Relaxed structures: Fm-3m Mg2Sn(111) on P3121 GeO2(10-10)

4 cells of Mg2Sn(111) on 3 of GeO2(10-10), with [10-1] along [1-210]; the film is strained by +3.4% and +2.7% in the plane and −1.3% along its normal. The learned potential PET-MAD placed the film on the substrate, for up to three pairs of terminations. DFT then relaxed up to 6 Å on each side of the interface, with the rest of the substrate held and the rest of the film rigid, and the same atoms of each slab alone.

The interface (45 Ge, 48 Mg, 90 O and 24 Sn atoms), relaxed in r2SCAN+rVV10:
207
Lattice="4.9275 0 0 0 16.9522 0 0 0 56" pbc="T T F"
O 3.451 0.461 7.208
O 3.996 3.271 7.17
O 3.451 6.112 7.208
O 3.996 8.922 7.17
O 3.451 11.762 7.208
O 3.996 14.573 7.17
Ge 4.15 1.807 8.105
Ge 3.368 4.598 8.103
Ge 4.15 7.457 8.105
Ge 3.368 10.249 8.103
Ge 4.15 13.108 8.105
Ge 3.368 15.9 8.103
O 0.873 1.37 8.456
O 0.873 7.021 8.456
O 0.873 12.671 8.456
O 1.722 4.316 8.586
O 1.722 9.967 8.586
O 1.722 15.618 8.586
Ge 0.918 5.572 9.471
Ge 0.918 11.223 9.471
Ge 0.918 16.873 9.471
O 3.463 2.228 9.649
O 4.224 4.963 9.631
O 3.463 7.878 9.649
O 4.224 10.613 9.631
O 3.463 13.529 9.649
O 4.224 16.264 9.631
O 1.615 0.395 10.979
O 1.615 6.046 10.979
O 1.615 11.696 10.979
Ge 2.657 1.8 11.126
Ge 2.657 7.45 11.126
Ge 2.657 13.101 11.126
O 1.709 3.216 11.475
O 1.709 8.867 11.475
O 1.709 14.517 11.475
O 3.76 1.395 12.43
O 3.76 7.046 12.43
O 3.76 12.697 12.43
O 4.369 4.255 12.782
O 4.369 9.906 12.782
O 4.369 15.557 12.782
Ge 1.1 3.767 13.016
Ge 1.1 9.418 13.016
Ge 1.1 15.069 13.016
Ge 3.564 0 13.473
Ge 3.564 5.651 13.473
Ge 3.564 11.302 13.473
O 1.905 5.162 13.707
O 1.905 10.813 13.707
O 1.905 16.464 13.707
O 1.296 2.372 14.059
O 1.296 8.023 14.059
O 1.296 13.673 14.059
O 4.19 0.488 15.026
O 4.19 6.139 15.026
O 4.19 11.79 15.026
Ge 0.264 1.884 15.378
Ge 0.264 7.534 15.378
Ge 0.264 13.185 15.378
O 4.19 3.279 15.73
O 4.19 8.93 15.73
O 4.19 14.58 15.73
O 1.296 1.395 16.698
O 1.296 7.046 16.698
O 1.296 12.697 16.698
O 1.905 4.255 17.049
O 1.905 9.906 17.049
O 1.905 15.557 17.049
Ge 3.564 3.767 17.284
Ge 3.564 9.418 17.284
Ge 3.564 15.069 17.284
Ge 1.1 0 17.74
Ge 1.1 5.651 17.74
Ge 1.1 11.302 17.74
O 4.369 5.162 17.974
O 4.369 10.813 17.974
O 4.369 16.464 17.974
O 3.76 2.372 18.326
O 3.76 8.023 18.326
O 3.76 13.673 18.326
O 1.726 0.488 19.294
O 1.726 6.139 19.294
O 1.726 11.79 19.294
Ge 2.727 1.884 19.646
Ge 2.727 7.534 19.646
Ge 2.727 13.185 19.646
O 1.726 3.279 19.997
O 1.726 8.93 19.997
O 1.726 14.58 19.997
O 3.76 1.395 20.965
O 3.76 7.046 20.965
O 3.76 12.697 20.965
O 4.369 4.255 21.317
O 4.369 9.906 21.317
O 4.369 15.557 21.317
Ge 1.1 3.767 21.551
Ge 1.1 9.418 21.551
Ge 1.1 15.069 21.551
Ge 3.558 5.648 21.997
Ge 3.575 11.31 22.008
Ge 3.563 16.946 22
O 1.895 5.183 22.2
O 1.905 16.467 22.227
O 1.926 10.792 22.254
O 1.312 13.653 22.548
O 1.272 2.374 22.584
O 1.233 8.062 22.656
O 4.229 11.786 23.549
O 4.233 0.409 23.551
O 4.118 6.199 23.566
Ge 0.28 1.818 23.91
Ge 0.14 7.614 23.935
Ge 0.367 13.134 23.914
O 4.06 3.112 24.229
O 4.101 9.053 24.322
O 4.309 14.512 24.352
O 1.513 12.6 25.101
O 1.307 1.453 25.241
O 1.801 4.4 25.169
O 1.099 7.148 25.345
O 2.074 15.667 25.582
Ge 3.326 3.709 25.669
Ge 3.675 9.737 25.882
Ge 3.71 15.139 25.852
O 1.917 9.948 26.073
Ge 1.105 5.551 26.331
O 4.29 5.048 26.416
O 4.363 11.277 26.445
Ge 1.412 0.145 26.489
Ge 1.267 11.707 26.618
O 4.585 16.5 26.669
Mg 1.205 8.325 26.962
O 4.165 8.543 27.057
O 3.249 2.874 27.195
O 3.947 14.091 27.237
Mg 3.555 12.424 28.062
Mg 2.565 1.521 28.376
Mg 4.064 4.299 28.403
Mg 4.438 15.559 28.576
Sn 1.507 6.198 28.936
Mg 3.915 7.717 28.858
Sn 1.891 14.58 29.863
Sn 0.035 1.711 29.956
Sn 3.803 10.259 29.97
Mg 1.332 11.757 30.113
Mg 2.011 3.861 30.666
Mg 2.326 0.639 31.496
Mg 4.373 13.774 31.608
Mg 4.456 5.262 31.919
Mg 1.917 9.282 31.901
Sn 4.485 2.368 32.791
Sn 2.021 6.606 32.791
Sn 4.485 10.844 32.791
Sn 2.021 15.082 32.791
Mg 2.021 3.781 33.73
Mg 4.485 8.019 33.73
Mg 2.021 12.257 33.73
Mg 4.485 16.495 33.73
Mg 4.487 2.369 35.691
Mg 2.023 6.607 35.691
Mg 4.487 10.845 35.691
Mg 2.023 15.083 35.691
Sn 2.021 3.78 36.631
Sn 4.485 8.018 36.631
Sn 2.021 12.257 36.631
Sn 4.485 16.495 36.631
Mg 2.021 0.955 37.57
Mg 4.485 5.193 37.57
Mg 2.021 9.431 37.57
Mg 4.485 13.669 37.57
Mg 2.023 3.781 39.531
Mg 4.487 8.019 39.531
Mg 2.023 12.258 39.531
Mg 4.487 16.495 39.531
Sn 2.021 0.955 40.472
Sn 4.485 5.193 40.472
Sn 2.021 9.431 40.472
Sn 4.485 13.669 40.472
Mg 4.485 2.368 41.411
Mg 2.021 6.606 41.411
Mg 4.485 10.844 41.411
Mg 2.021 15.082 41.411
Mg 2.023 0.956 43.371
Mg 4.487 5.194 43.371
Mg 2.023 9.432 43.371
Mg 4.487 13.67 43.371
Sn 4.485 2.368 44.312
Sn 2.021 6.606 44.312
Sn 4.485 10.844 44.312
Sn 2.021 15.082 44.312
Mg 2.024 3.779 45.291
Mg 4.488 8.017 45.291
Mg 2.024 12.255 45.291
Mg 4.488 16.493 45.291
Mg 4.49 2.365 47.19
Mg 2.026 6.603 47.19
Mg 4.49 10.841 47.19
Mg 2.026 15.079 47.19
Sn 2.019 3.777 48.257
Sn 4.482 8.015 48.257
Sn 2.019 12.253 48.257
Sn 4.482 16.491 48.257
Mg 2.02 0.949 48.822
Mg 4.484 5.187 48.822
Mg 2.02 9.425 48.822
Mg 4.484 13.663 48.822

The strained slab of Fm-3m Mg2Sn(111) alone (48 Mg and 24 Sn atoms), relaxed in r2SCAN+rVV10:
72
Lattice="4.9275 0 0 0 16.9522 0 0 0 33.6" pbc="T T F"
Mg 1.944 4.154 6.531
Mg 4.408 8.393 6.532
Mg 1.945 12.632 6.532
Mg 4.408 16.87 6.532
Sn 1.94 1.328 7.097
Sn 4.404 5.566 7.096
Sn 1.941 9.803 7.096
Sn 4.405 14.042 7.097
Mg 4.408 2.74 8.161
Mg 1.944 6.978 8.161
Mg 4.409 11.216 8.161
Mg 1.945 15.454 8.161
Mg 1.946 1.331 10.054
Mg 4.41 5.569 10.054
Mg 1.946 9.808 10.054
Mg 4.41 14.046 10.053
Sn 4.405 2.743 11.038
Sn 1.941 6.981 11.038
Sn 4.405 11.219 11.038
Sn 1.941 15.457 11.038
Mg 1.941 4.155 11.977
Mg 4.405 8.393 11.977
Mg 1.941 12.631 11.977
Mg 4.405 16.869 11.977
Mg 4.407 2.744 13.937
Mg 1.943 6.982 13.937
Mg 4.407 11.22 13.937
Mg 1.943 15.458 13.937
Sn 1.941 4.155 14.878
Sn 4.405 8.393 14.878
Sn 1.941 12.631 14.878
Sn 4.405 16.869 14.878
Mg 1.941 1.33 15.817
Mg 4.405 5.568 15.817
Mg 1.941 9.806 15.817
Mg 4.405 14.044 15.817
Mg 1.943 4.156 17.777
Mg 4.407 8.394 17.777
Mg 1.943 12.632 17.777
Mg 4.407 16.87 17.777
Sn 1.941 1.33 18.718
Sn 4.405 5.568 18.718
Sn 1.941 9.806 18.718
Sn 4.405 14.044 18.718
Mg 4.405 2.743 19.657
Mg 1.941 6.981 19.657
Mg 4.405 11.219 19.657
Mg 1.941 15.457 19.657
Mg 1.943 1.331 21.618
Mg 4.407 5.569 21.618
Mg 1.943 9.807 21.618
Mg 4.407 14.045 21.618
Sn 4.405 2.743 22.559
Sn 1.941 6.981 22.559
Sn 4.405 11.219 22.559
Sn 1.941 15.457 22.559
Mg 1.944 4.153 23.538
Mg 4.408 8.391 23.538
Mg 1.944 12.629 23.538
Mg 4.408 16.867 23.538
Mg 4.41 2.74 25.437
Mg 1.946 6.978 25.437
Mg 4.41 11.216 25.437
Mg 1.946 15.454 25.437
Sn 1.939 4.152 26.504
Sn 4.402 8.39 26.504
Sn 1.939 12.628 26.504
Sn 4.402 16.866 26.504
Mg 1.94 1.324 27.069
Mg 4.404 5.562 27.069
Mg 1.94 9.8 27.069
Mg 4.404 14.038 27.069

The interface (45 Ge, 48 Mg, 90 O and 24 Sn atoms), relaxed in r2SCAN+rVV10:
207
Lattice="4.9275 0 0 0 16.9522 0 0 0 56" pbc="T T F"
O 1.282 1.756 6.863
O 1.282 7.407 6.863
O 1.282 13.057 6.863
O 1.879 4.441 7.267
O 1.879 10.092 7.267
O 1.879 15.743 7.267
Ge 1.12 0.377 7.744
Ge 1.12 6.028 7.744
Ge 1.12 11.679 7.744
Ge 3.36 4.082 8.004
Ge 3.36 9.733 8.004
Ge 3.36 15.383 8.004
O 4.401 5.41 8.117
O 4.401 11.061 8.117
O 4.401 16.711 8.117
O 3.791 2.586 8.697
O 3.791 8.236 8.697
O 3.791 13.887 8.697
O 1.827 0.457 9.42
O 1.827 6.108 9.42
O 1.827 11.758 9.42
Ge 2.71 1.862 9.914
Ge 2.71 7.513 9.914
Ge 2.71 13.163 9.914
O 1.727 3.269 10.279
O 1.727 8.92 10.279
O 1.727 14.571 10.279
O 3.753 1.383 11.225
O 3.753 7.033 11.225
O 3.753 12.684 11.225
O 4.374 4.265 11.582
O 4.374 9.915 11.582
O 4.374 15.566 11.582
Ge 1.099 3.767 11.83
Ge 1.099 9.418 11.83
Ge 1.099 15.068 11.83
Ge 3.564 0 12.28
Ge 3.564 5.651 12.28
Ge 3.564 11.302 12.28
O 1.905 5.162 12.514
O 1.905 10.813 12.514
O 1.905 16.464 12.514
O 1.296 2.372 12.866
O 1.296 8.023 12.866
O 1.296 13.673 12.866
O 4.19 0.488 13.834
O 4.19 6.139 13.834
O 4.19 11.79 13.834
Ge 0.264 1.884 14.185
Ge 0.264 7.534 14.185
Ge 0.264 13.185 14.185
O 4.19 3.279 14.537
O 4.19 8.93 14.537
O 4.19 14.58 14.537
O 1.296 1.395 15.505
O 1.296 7.046 15.505
O 1.296 12.697 15.505
O 1.905 4.255 15.856
O 1.905 9.906 15.856
O 1.905 15.557 15.856
Ge 3.564 3.767 16.091
Ge 3.564 9.418 16.091
Ge 3.564 15.069 16.091
Ge 1.1 0 16.547
Ge 1.1 5.651 16.547
Ge 1.1 11.302 16.547
O 4.369 5.162 16.782
O 4.369 10.813 16.782
O 4.369 16.464 16.782
O 3.76 2.372 17.133
O 3.76 8.023 17.133
O 3.76 13.673 17.133
O 1.726 0.488 18.101
O 1.726 6.139 18.101
O 1.726 11.79 18.101
Ge 2.727 1.884 18.453
Ge 2.727 7.534 18.453
Ge 2.727 13.185 18.453
O 1.726 3.279 18.804
O 1.726 8.93 18.804
O 1.726 14.58 18.804
O 3.76 1.395 19.772
O 3.76 7.046 19.772
O 3.76 12.697 19.772
O 4.369 4.255 20.124
O 4.369 9.906 20.124
O 4.369 15.557 20.124
Ge 1.1 3.767 20.358
Ge 1.1 9.418 20.358
Ge 1.1 15.069 20.358
Ge 3.564 0 20.815
Ge 3.564 5.651 20.815
Ge 3.564 11.302 20.815
O 1.905 5.162 21.049
O 1.905 10.813 21.049
O 1.905 16.464 21.049
O 1.296 2.372 21.401
O 1.296 8.023 21.401
O 1.296 13.673 21.401
O 4.227 0.485 22.354
O 4.198 6.131 22.365
O 4.226 11.77 22.359
Ge 0.212 1.945 22.699
Ge 0.243 7.54 22.69
Ge 0.238 13.201 22.716
O 4.125 3.32 23.028
O 4.17 8.935 22.996
O 4.053 14.462 23.154
O 1.986 15.948 23.958
O 1.162 1.631 24.116
O 1.151 7.156 24.125
O 2.075 10.158 24.118
O 2.009 4.46 24.169
O 1.126 12.811 24.165
Ge 3.506 3.679 24.634
Ge 3.541 9.335 24.568
Ge 3.432 15.225 24.594
Ge 1.133 0.132 24.987
Ge 1.103 5.661 25.029
Ge 1.204 11.322 25.065
O 4.516 16.368 25.334
O 4.462 4.943 25.472
O 4.613 10.514 25.486
O 3.586 2.254 25.6
O 3.543 8.161 25.817
O 2.816 14.38 26.021
O 1.94 0.258 26.545
O 1.924 11.702 26.606
O 1.572 5.987 26.673
O 1.333 3.028 26.95
Ge 2.635 1.936 27.133
Ge 3.399 12.919 27.067
Mg 4.617 9.091 27.191
Mg 0.519 4.545 27.623
Ge 2.603 7.21 27.689
Mg 2.138 15.509 27.674
O 1.405 8.579 27.817
Mg 0.91 12.096 28.315
O 2.227 13.548 28.401
Sn 4.664 15.838 29.268
Sn 3.904 1.838 29.49
Sn 3.859 10.668 29.716
Mg 1.395 8.981 29.773
Sn 1.379 5.992 30.039
Mg 3.117 13.588 30.2
Mg 3.855 4.683 30.339
Mg 1.53 0.614 30.397
Mg 0.292 15.206 32.111
Mg 2.838 2.479 32.349
Mg 2.811 10.98 32.321
Mg 0.287 6.825 32.415
Sn 0.367 1.088 33.167
Sn 2.83 5.326 33.167
Sn 0.367 9.564 33.167
Sn 2.83 13.802 33.167
Mg 0.366 3.913 34.106
Mg 2.83 8.151 34.106
Mg 0.366 12.389 34.106
Mg 2.83 16.627 34.106
Mg 0.368 1.087 36.067
Mg 2.832 5.325 36.067
Mg 0.368 9.563 36.067
Mg 2.832 13.801 36.067
Sn 0.367 3.913 37.008
Sn 2.83 8.151 37.008
Sn 0.367 12.389 37.008
Sn 2.83 16.628 37.008
Mg 2.83 2.501 37.947
Mg 0.366 6.739 37.947
Mg 2.83 10.977 37.947
Mg 0.366 15.215 37.947
Mg 0.368 3.912 39.907
Mg 2.832 8.15 39.907
Mg 0.368 12.389 39.907
Mg 2.832 16.627 39.907
Sn 2.83 2.501 40.848
Sn 0.367 6.739 40.848
Sn 2.83 10.977 40.848
Sn 0.367 15.215 40.848
Mg 0.366 1.088 41.787
Mg 2.83 5.326 41.787
Mg 0.366 9.564 41.787
Mg 2.83 13.802 41.787
Mg 2.832 2.5 43.747
Mg 0.368 6.738 43.747
Mg 2.832 10.976 43.747
Mg 0.368 15.214 43.747
Sn 0.367 1.088 44.688
Sn 2.83 5.326 44.688
Sn 0.367 9.564 44.688
Sn 2.83 13.802 44.688
Mg 0.369 3.915 45.668
Mg 2.833 8.153 45.668
Mg 0.369 12.391 45.668
Mg 2.833 16.629 45.668
Mg 0.371 1.091 47.566
Mg 2.835 5.329 47.566
Mg 0.371 9.567 47.566
Mg 2.835 13.805 47.566
Sn 0.364 3.917 48.633
Sn 2.828 8.155 48.633
Sn 0.364 12.393 48.633
Sn 2.828 16.631 48.633
Mg 2.829 2.507 49.198
Mg 0.365 6.745 49.198
Mg 2.829 10.983 49.198
Mg 0.365 15.221 49.198
